Relaxed crystal structures

Ti2SiC (P63/mmc), relaxed in r2SCAN+rVV10:
{"group": "P6_3/mmc", "cell": {"a": 3.039, "c": 12.791}, "sites": [["Ti", "4f", "1/3", "2/3", 0.5919], ["Si", "2c", "1/3", "2/3", 0.25], ["C", "2a", 0, 0, 0]]}

Ti4In2C3 (P63/mmc), relaxed in r2SCAN+rVV10:
{"group": "P6_3/mmc", "cell": {"a": 3.123, "c": 29.427}, "sites": [["C", "2a", 0, 0, 0], ["Ti", "4f", "1/3", "2/3", 0.0402], ["C", "4f", "2/3", "1/3", 0.0861], ["Ti", "4e", 0, 0, 0.1206], ["In", "4f", "1/3", "2/3", 0.2021]]}

Ti4C3Sb2 (P63/mmc), relaxed in r2SCAN+rVV10:
{"group": "P6_3/mmc", "cell": {"a": 3.128, "c": 31.878}, "sites": [["C", "2a", 0, 0, 0], ["Ti", "4f", "1/3", "2/3", 0.0373], ["C", "4f", "2/3", "1/3", 0.079], ["Ti", "4e", 0, 0, 0.1119], ["Sb", "4f", "1/3", "2/3", 0.1852]]}

Ti6Hg2C5 (P63/mmc), relaxed in r2SCAN+rVV10:
{"group": "P6_3/mmc", "cell": {"a": 3.092, "c": 39.261}, "sites": [["C", "2a", 0, 0, 0], ["Ti", "4f", "1/3", "2/3", 0.031], ["C", "4f", "2/3", "1/3", 0.0633], ["Ti", "4e", 0, 0, 0.0927], ["C", "4f", "1/3", "2/3", 0.1278], ["Ti", "4f", "2/3", "1/3", 0.1537], ["Hg", "4e", 0, 0, 0.2135]]}
